Relaxed structures: P-62m Pd2Ge(10-10) on Fm-3m Cu(110)

3 cells of Pd2Ge(10-10) on 8 of Cu(110), with [0001] along [001]; the film is strained by +2.4% and +0.9% in the plane and −2.1% along its normal. The learned potential PET-MAD placed the film on the substrate, for up to three pairs of terminations. DFT then relaxed up to 6 Å on each side of the interface, with the rest of the substrate held and the rest of the film rigid, and the same atoms of each slab alone.

The interface (80 Cu, 18 Ge and 36 Pd atoms), relaxed in r2SCAN+rVV10:
134
Lattice="0 3.5694 0 -20.1915 0 0 0 0 35.84" pbc="T T F"
Cu -18.926 1.783 6.79
Cu -16.402 1.783 6.79
Cu -13.878 1.783 6.79
Cu -11.354 1.783 6.79
Cu -8.83 1.783 6.79
Cu -6.306 1.783 6.79
Cu -3.782 1.783 6.79
Cu -1.258 1.783 6.79
Cu -20.188 3.568 7.925
Cu -17.663 3.568 7.925
Cu -15.14 3.568 7.925
Cu -12.616 3.568 7.925
Cu -10.092 3.568 7.925
Cu -7.568 3.568 7.925
Cu -5.044 3.568 7.925
Cu -2.52 3.568 7.925
Cu -18.925 1.785 9.223
Cu -16.401 1.785 9.223
Cu -13.877 1.785 9.223
Cu -11.353 1.785 9.223
Cu -8.829 1.785 9.223
Cu -6.305 1.785 9.223
Cu -3.781 1.785 9.223
Cu -1.257 1.785 9.223
Cu -17.666 0 10.458
Cu -15.142 0 10.458
Cu -12.618 0 10.458
Cu -10.094 0 10.458
Cu -7.57 0 10.458
Cu -5.047 0 10.458
Cu -2.523 0 10.458
Cu 0.001 0 10.458
Cu -18.93 1.785 11.696
Cu -16.406 1.785 11.696
Cu -13.882 1.785 11.696
Cu -11.358 1.785 11.696
Cu -8.834 1.785 11.696
Cu -6.31 1.785 11.696
Cu -3.786 1.785 11.696
Cu -1.262 1.785 11.696
Cu -15.152 0 12.943
Cu -7.571 0 12.944
Cu -2.527 0 12.95
Cu -20.188 0 12.958
Cu -17.67 0 12.965
Cu -12.614 0 12.955
Cu -10.096 0 12.95
Cu -5.041 0 12.97
Cu -18.918 1.784 14.226
Cu -16.413 1.784 14.215
Cu -13.877 1.784 14.18
Cu -11.357 1.784 14.213
Cu -8.843 1.784 14.197
Cu -6.294 1.784 14.202
Cu -3.786 1.784 14.234
Cu -1.262 1.784 14.192
Cu -15.143 3.569 15.42
Cu -7.577 3.569 15.414
Cu -2.535 3.569 15.449
Cu -20.168 3.569 15.455
Cu -17.648 3.569 15.507
Cu -12.622 3.569 15.461
Cu -10.118 3.569 15.467
Cu -5.032 3.569 15.507
Cu -13.877 1.784 16.662
Cu -11.404 1.784 16.743
Cu -8.898 1.784 16.7
Cu -6.344 1.784 16.695
Cu -1.206 1.784 16.67
Cu -18.86 1.784 16.759
Cu -16.372 1.784 16.754
Cu -3.8 1.784 16.834
Cu -7.749 3.568 17.822
Cu -20.031 3.568 17.932
Cu -15.114 3.568 17.86
Cu -2.403 3.569 17.86
Cu -12.632 3.568 18.027
Cu -10.197 3.569 17.964
Cu -17.561 0 18.063
Cu -5.163 3.568 18.065
Pd -13.985 1.783 19.314
Pd -6.896 1.783 19.308
Pd -0.928 1.783 19.314
Ge -18.562 1.784 19.505
Ge -11.421 1.785 19.473
Ge -4.491 1.783 19.636
Pd -16.034 3.567 20.221
Pd -9.008 3.567 20.178
Pd -2.831 3.568 20.273
Pd -19.736 3.567 21.154
Pd -12.835 3.567 21.184
Pd -6.114 3.567 21.298
Ge -14.905 1.782 21.583
Ge -8.042 1.782 21.571
Ge -1.463 1.783 21.68
Pd -17.506 1.782 21.797
Pd -10.605 1.782 21.806
Pd -3.94 1.783 22.067
Pd -13.283 1.781 23.435
Ge -18.24 3.567 23.39
Pd -15.629 3.567 23.367
Ge -11.495 3.567 23.378
Pd -8.882 3.567 23.405
Pd -19.991 1.782 23.457
Pd -6.572 1.781 23.5
Ge -4.816 3.567 23.497
Pd -2.109 3.568 23.511
Pd -17.355 1.783 24.945
Pd -10.625 1.783 24.945
Pd -3.894 1.783 24.945
Ge -14.88 1.786 25.329
Ge -8.15 1.786 25.329
Ge -1.419 1.786 25.329
Pd -19.591 3.563 25.666
Pd -12.861 3.563 25.666
Pd -6.13 3.563 25.666
Pd -16.068 3.567 26.788
Pd -9.338 3.567 26.788
Pd -2.607 3.567 26.788
Ge -18.206 1.787 27.22
Ge -11.475 1.787 27.22
Ge -4.745 1.787 27.22
Pd -13.966 1.783 27.634
Pd -7.236 1.783 27.634
Pd -0.505 1.783 27.634
Pd -18.858 0.001 28.769
Pd -12.127 0.001 28.769
Pd -5.397 0.001 28.769
Pd -16.523 1.784 29.013
Pd -9.793 1.784 29.013
Pd -3.062 1.784 29.013
Ge -14.792 3.568 29.118
Ge -8.061 3.568 29.118
Ge -1.331 3.568 29.118

The strained slab of P-62m Pd2Ge(10-10) alone (18 Ge and 36 Pd atoms), relaxed in r2SCAN+rVV10:
54
Lattice="0 3.5694 0 -20.1915 0 0 0 0 23.04" pbc="T T F"
Pd -13.914 1.779 6.656
Pd -7.334 1.775 6.701
Ge -18.076 1.781 6.915
Ge -11.458 1.78 6.984
Ge -4.907 1.779 7.011
Pd -3.182 3.564 7.054
Pd -0.743 1.781 7.221
Pd -9.576 3.564 7.347
Pd -16.164 3.566 7.371
Pd -19.096 3.565 8.317
Pd -12.685 3.564 8.469
Pd -5.982 3.562 8.504
Ge -1.377 3.566 8.735
Ge -14.833 1.784 8.831
Ge -8.165 1.792 8.889
Pd -3.639 1.779 9.24
Pd -10.581 1.779 9.318
Pd -17.239 1.78 9.354
Pd -20.1 1.78 10.551
Pd -13.28 1.779 10.725
Pd -6.527 1.778 10.726
Ge -4.727 3.564 10.704
Ge -18.276 3.565 10.758
Pd -15.529 3.565 10.791
Ge -11.519 3.564 10.757
Pd -8.808 3.566 10.775
Pd -2.113 3.566 11.003
Pd -17.342 1.78 12.243
Pd -10.611 1.78 12.243
Pd -3.881 1.78 12.243
Ge -14.867 1.783 12.628
Ge -8.137 1.783 12.628
Ge -1.406 1.783 12.628
Pd -19.578 3.56 12.964
Pd -12.847 3.56 12.964
Pd -6.117 3.56 12.964
Pd -16.055 3.564 14.087
Pd -9.325 3.564 14.087
Pd -2.594 3.564 14.087
Ge -18.192 1.784 14.519
Ge -11.462 1.784 14.519
Ge -4.731 1.784 14.519
Pd -13.953 1.78 14.932
Pd -7.223 1.78 14.932
Pd -0.492 1.78 14.932
Pd -18.844 3.567 16.068
Pd -12.114 3.567 16.068
Pd -5.383 3.567 16.068
Pd -16.51 1.781 16.311
Pd -9.78 1.781 16.311
Pd -3.049 1.781 16.311
Ge -14.778 3.565 16.417
Ge -8.048 3.565 16.417
Ge -1.317 3.565 16.417

The interface (80 Cu, 18 Ge and 36 Pd atoms), relaxed in r2SCAN+rVV10:
134
Lattice="0 3.5694 0 -20.1915 0 0 0 0 35.84" pbc="T T F"
Cu -18.926 1.783 6.638
Cu -16.402 1.783 6.638
Cu -13.878 1.783 6.638
Cu -11.354 1.783 6.638
Cu -8.83 1.783 6.638
Cu -6.306 1.783 6.638
Cu -3.782 1.783 6.638
Cu -1.258 1.783 6.638
Cu -20.188 3.568 7.773
Cu -17.663 3.568 7.773
Cu -15.14 3.568 7.773
Cu -12.616 3.568 7.773
Cu -10.092 3.568 7.773
Cu -7.568 3.568 7.773
Cu -5.044 3.568 7.773
Cu -2.52 3.568 7.773
Cu -18.925 1.785 9.07
Cu -16.401 1.785 9.07
Cu -13.877 1.785 9.07
Cu -11.353 1.785 9.07
Cu -8.829 1.785 9.07
Cu -6.305 1.785 9.07
Cu -3.781 1.785 9.07
Cu -1.257 1.785 9.07
Cu -17.666 0 10.305
Cu -15.142 0 10.305
Cu -12.618 0 10.305
Cu -10.094 0 10.305
Cu -7.57 0 10.305
Cu -5.047 0 10.305
Cu -2.523 0 10.305
Cu 0.001 0 10.305
Cu -18.93 1.785 11.544
Cu -16.406 1.785 11.544
Cu -13.882 1.785 11.544
Cu -11.358 1.785 11.544
Cu -8.834 1.785 11.544
Cu -6.31 1.785 11.544
Cu -3.786 1.785 11.544
Cu -1.262 1.785 11.544
Cu -17.664 0 12.803
Cu -15.145 0 12.806
Cu -12.624 0.001 12.819
Cu -10.108 0.001 12.796
Cu -7.577 0 12.78
Cu -5.042 0 12.801
Cu -2.528 0 12.799
Cu 0.001 0 12.797
Cu -8.847 1.786 14.021
Cu -6.312 1.786 14.033
Cu -1.271 1.785 14.037
Cu -18.924 1.786 14.056
Cu -16.413 1.786 14.059
Cu -13.89 1.786 14.075
Cu -11.363 1.786 14.069
Cu -3.792 1.786 14.056
Cu -7.57 0.001 15.241
Cu -17.681 0.001 15.316
Cu -15.154 0.001 15.31
Cu -12.622 0.001 15.339
Cu -10.094 0.002 15.3
Cu -5.059 0.002 15.306
Cu -2.544 0.001 15.304
Cu -0.013 0.001 15.276
Cu -8.791 1.787 16.509
Cu -6.296 1.787 16.547
Cu -1.309 1.786 16.537
Cu -18.991 1.786 16.589
Cu -16.445 1.786 16.603
Cu -13.853 1.787 16.627
Cu -11.324 1.787 16.607
Cu -3.829 1.786 16.586
Cu -15.156 0.001 17.733
Cu -9.978 0.002 17.743
Cu -7.519 0.003 17.673
Cu -0.128 0.003 17.719
Cu -17.793 0.001 17.767
Cu -12.489 0.004 17.827
Cu -5.075 0.003 17.816
Cu -2.618 0.001 17.766
Pd -6.414 1.79 19.342
Pd -19.544 1.789 19.375
Pd -13.262 1.791 19.49
Ge -8.391 0.007 19.818
Ge -1.396 0.012 19.801
Ge -14.963 0.007 20.005
Pd -10.897 0.008 20.05
Pd -3.913 0.009 20.058
Pd -17.361 0.007 20.171
Ge -4.844 1.793 21.497
Pd -6.605 0.008 21.588
Ge -18.281 1.792 21.596
Ge -11.568 1.793 21.592
Pd -8.94 1.792 21.569
Pd -2.15 1.793 21.612
Pd -20.031 0.008 21.657
Pd -13.287 0.008 21.768
Pd -15.62 1.792 21.764
Pd -3.939 0.009 23.048
Pd -17.403 0.008 23.106
Pd -10.614 0.008 23.078
Ge -14.942 0.007 23.549
Ge -8.165 0.008 23.485
Ge -1.481 0.008 23.488
Pd -6.087 1.793 23.834
Pd -19.558 1.793 23.878
Pd -12.75 1.794 23.938
Pd -16.135 1.792 24.962
Pd -9.405 1.792 24.962
Pd -2.674 1.792 24.962
Ge -18.297 0.011 25.353
Ge -11.566 0.011 25.353
Ge -4.835 0.011 25.353
Pd -13.999 0.008 25.773
Pd -7.268 0.008 25.773
Pd -0.538 0.008 25.773
Pd -16.649 0.007 27.127
Pd -9.918 0.007 27.127
Pd -3.188 0.007 27.127
Pd -19.002 1.792 27.268
Ge -14.89 1.793 27.316
Pd -12.272 1.792 27.268
Ge -8.16 1.793 27.316
Pd -5.541 1.792 27.268
Ge -1.429 1.793 27.316
Pd -14.048 0.009 28.784
Pd -7.317 0.009 28.784
Pd -0.587 0.009 28.784
Ge -18.306 0.007 29.062
Ge -11.575 0.007 29.062
Ge -4.845 0.007 29.062
Pd -16.598 1.791 29.233
Pd -9.867 1.791 29.233
Pd -3.137 1.791 29.233

The strained slab of P-62m Pd2Ge(10-10) alone (18 Ge and 36 Pd atoms), relaxed in r2SCAN+rVV10:
54
Lattice="0 3.5694 0 -20.1915 0 0 0 0 23.04" pbc="T T F"
Pd -19.992 1.793 6.715
Pd -13.261 1.794 6.715
Pd -6.531 1.793 6.715
Ge -14.97 0.009 6.869
Ge -8.24 0.008 6.87
Ge -1.508 0.008 6.871
Pd -17.426 0.008 7.169
Pd -10.695 0.008 7.17
Pd -3.964 0.008 7.17
Ge -18.286 1.793 8.627
Ge -11.556 1.793 8.628
Ge -4.826 1.793 8.628
Pd -15.642 1.793 8.673
Pd -8.911 1.793 8.675
Pd -2.181 1.793 8.676
Pd -20.049 0.009 8.824
Pd -13.319 0.009 8.824
Pd -6.588 0.009 8.824
Pd -17.377 0.008 10.168
Pd -10.647 0.008 10.168
Pd -3.916 0.008 10.168
Ge -14.945 0.009 10.602
Ge -8.214 0.009 10.602
Ge -1.484 0.009 10.602
Pd -19.502 1.794 10.996
Pd -12.772 1.794 10.996
Pd -6.041 1.794 10.996
Pd -16.147 1.792 12.052
Pd -9.417 1.792 12.052
Pd -2.686 1.792 12.052
Ge -18.309 0.012 12.443
Ge -11.578 0.012 12.443
Ge -4.848 0.012 12.443
Pd -14.011 0.009 12.863
Pd -7.28 0.009 12.863
Pd -0.55 0.009 12.863
Pd -16.661 0.007 14.217
Pd -9.931 0.007 14.217
Pd -3.2 0.007 14.217
Pd -19.015 1.792 14.358
Ge -14.902 1.793 14.405
Pd -12.284 1.792 14.358
Ge -8.172 1.793 14.405
Pd -5.554 1.792 14.358
Ge -1.441 1.793 14.405
Pd -14.06 0.01 15.874
Pd -7.33 0.01 15.874
Pd -0.599 0.01 15.874
Ge -18.318 0.007 16.151
Ge -11.588 0.007 16.151
Ge -4.857 0.007 16.151
Pd -16.61 1.792 16.323
Pd -9.88 1.792 16.323
Pd -3.149 1.792 16.323

The interface (80 Cu, 18 Ge and 36 Pd atoms), relaxed in r2SCAN+rVV10:
134
Lattice="0 3.5694 0 -20.1915 0 0 0 0 35.84" pbc="T T F"
Cu -18.926 1.783 6.623
Cu -16.402 1.783 6.623
Cu -13.878 1.783 6.623
Cu -11.354 1.783 6.623
Cu -8.83 1.783 6.623
Cu -6.306 1.783 6.623
Cu -3.782 1.783 6.623
Cu -1.258 1.783 6.623
Cu -20.188 3.568 7.758
Cu -17.663 3.568 7.758
Cu -15.14 3.568 7.758
Cu -12.616 3.568 7.758
Cu -10.092 3.568 7.758
Cu -7.568 3.568 7.758
Cu -5.044 3.568 7.758
Cu -2.52 3.568 7.758
Cu -18.925 1.785 9.055
Cu -16.401 1.785 9.055
Cu -13.877 1.785 9.055
Cu -11.353 1.785 9.055
Cu -8.829 1.785 9.055
Cu -6.305 1.785 9.055
Cu -3.781 1.785 9.055
Cu -1.257 1.785 9.055
Cu -17.666 0 10.29
Cu -15.142 0 10.29
Cu -12.618 0 10.29
Cu -10.094 0 10.29
Cu -7.57 0 10.29
Cu -5.047 0 10.29
Cu -2.523 0 10.29
Cu 0.001 0 10.29
Cu -18.93 1.785 11.529
Cu -16.406 1.785 11.529
Cu -13.882 1.785 11.529
Cu -11.358 1.785 11.529
Cu -8.834 1.785 11.529
Cu -6.31 1.785 11.529
Cu -3.786 1.785 11.529
Cu -1.262 1.785 11.529
Cu -10.102 0 12.747
Cu -20.188 0 12.795
Cu -17.662 0 12.783
Cu -15.147 0 12.812
Cu -12.633 0 12.804
Cu -7.568 0 12.796
Cu -5.049 0 12.79
Cu -2.526 0 12.768
Cu -18.931 1.785 14.046
Cu -11.373 1.785 14.022
Cu -8.822 1.785 14.015
Cu -3.793 1.785 14.028
Cu -1.259 1.785 14.028
Cu -16.404 1.785 14.069
Cu -13.896 1.785 14.079
Cu -6.313 1.785 14.06
Cu -10.08 0 15.176
Cu -2.536 0 15.234
Cu -17.667 0 15.276
Cu -12.632 0 15.33
Cu -7.554 0 15.33
Cu -5.061 0 15.303
Cu -0.017 0 15.319
Cu -15.155 0 15.353
Cu -11.352 1.785 16.517
Cu -8.749 1.786 16.529
Cu -3.829 1.785 16.538
Cu -1.285 1.784 16.538
Cu -19.017 1.784 16.558
Cu -13.848 1.785 16.642
Cu -6.304 1.785 16.623
Cu -16.428 1.785 16.657
Cu -10.004 0.002 17.497
Cu -2.562 3.569 17.629
Cu -17.884 0 17.657
Cu -15.07 0 17.838
Cu -12.473 0 17.843
Cu -5.056 0 17.794
Cu -0.134 3.568 17.898
Cu -7.529 3.569 17.963
Ge -1.761 1.783 19.249
Ge -8.711 1.783 19.314
Pd -19.201 1.783 19.465
Ge -15.258 1.784 19.475
Pd -6.017 1.784 19.491
Pd -12.717 1.784 19.682
Pd -16.946 3.569 19.831
Pd -10.446 3.567 19.829
Pd -3.612 3.567 19.866
Pd -0.94 3.568 20.814
Pd -7.8 3.568 20.878
Pd -14.454 3.569 21.05
Ge -5.429 0.001 21.392
Ge -18.776 3.566 21.378
Ge -12.096 0.002 21.512
Pd -9.773 1.783 21.945
Pd -2.936 1.783 21.949
Pd -16.516 1.784 21.976
Pd -20.102 1.783 22.903
Pd -6.652 1.784 22.921
Pd -13.347 1.784 22.982
Ge -8.614 3.568 23.295
Ge -1.865 3.567 23.279
Ge -15.395 3.568 23.357
Pd -4.412 3.568 23.625
Pd -17.903 3.569 23.663
Pd -11.105 3.568 23.7
Pd -16.036 1.782 25.135
Pd -9.305 1.782 25.135
Pd -2.575 1.782 25.135
Ge -18.739 1.784 25.161
Ge -12.009 1.784 25.161
Ge -5.278 1.784 25.161
Pd -13.786 3.568 25.213
Pd -7.055 3.568 25.213
Pd -0.325 3.568 25.213
Pd -17.802 3.568 26.608
Pd -11.072 3.568 26.608
Pd -4.341 3.568 26.608
Ge -15.359 0.001 27.105
Ge -8.629 0.001 27.105
Ge -1.898 0.001 27.105
Pd -19.908 1.784 27.453
Pd -13.178 1.784 27.453
Pd -6.447 1.784 27.453
Pd -16.67 1.781 28.473
Pd -9.94 1.781 28.473
Pd -3.209 1.781 28.473
Ge -18.692 0.006 28.908
Ge -11.961 0.006 28.908
Ge -5.231 0.006 28.908
Pd -14.412 0 29.272
Pd -7.681 0 29.272
Pd -0.951 0 29.272

The strained slab of P-62m Pd2Ge(10-10) alone (18 Ge and 36 Pd atoms), relaxed in r2SCAN+rVV10:
54
Lattice="0 3.5694 0 -20.1915 0 0 0 0 23.04" pbc="T T F"
Ge -15.248 1.781 6.628
Ge -8.517 1.781 6.627
Ge -1.787 1.781 6.628
Pd -16.996 3.566 6.701
Pd -10.266 3.566 6.701
Pd -3.535 3.566 6.701
Pd -19.379 1.782 6.973
Pd -12.648 1.782 6.973
Pd -5.918 1.782 6.973
Pd -14.456 3.566 8.132
Pd -7.726 3.566 8.132
Pd -0.995 3.566 8.132
Ge -18.674 3.566 8.504
Ge -11.944 3.566 8.504
Ge -5.214 3.566 8.504
Pd -16.545 1.781 8.943
Pd -9.815 1.781 8.942
Pd -3.084 1.781 8.943
Pd -20.073 1.781 10.087
Pd -13.342 1.781 10.088
Pd -6.612 1.781 10.088
Ge -15.367 3.565 10.443
Ge -8.637 3.565 10.443
Ge -1.907 3.565 10.443
Pd -17.846 3.565 10.784
Pd -11.115 3.565 10.784
Pd -4.385 3.565 10.784
Ge -18.74 1.781 12.29
Pd -16.037 1.779 12.264
Ge -12.01 1.781 12.29
Pd -9.306 1.779 12.264
Ge -5.279 1.781 12.29
Pd -2.576 1.779 12.264
Pd -13.787 3.564 12.341
Pd -7.056 3.564 12.341
Pd -0.326 3.564 12.341
Pd -17.804 3.565 13.736
Pd -11.073 3.565 13.736
Pd -4.343 3.565 13.736
Ge -15.36 3.567 14.233
Ge -8.63 3.567 14.233
Ge -1.899 3.567 14.233
Pd -19.91 1.781 14.582
Pd -13.179 1.781 14.582
Pd -6.449 1.781 14.582
Pd -16.672 1.778 15.601
Pd -9.941 1.778 15.601
Pd -3.211 1.778 15.601
Ge -18.693 0.002 16.036
Ge -11.963 0.002 16.036
Ge -5.232 0.002 16.036
Pd -14.413 3.566 16.4
Pd -7.682 3.566 16.4
Pd -0.952 3.566 16.4
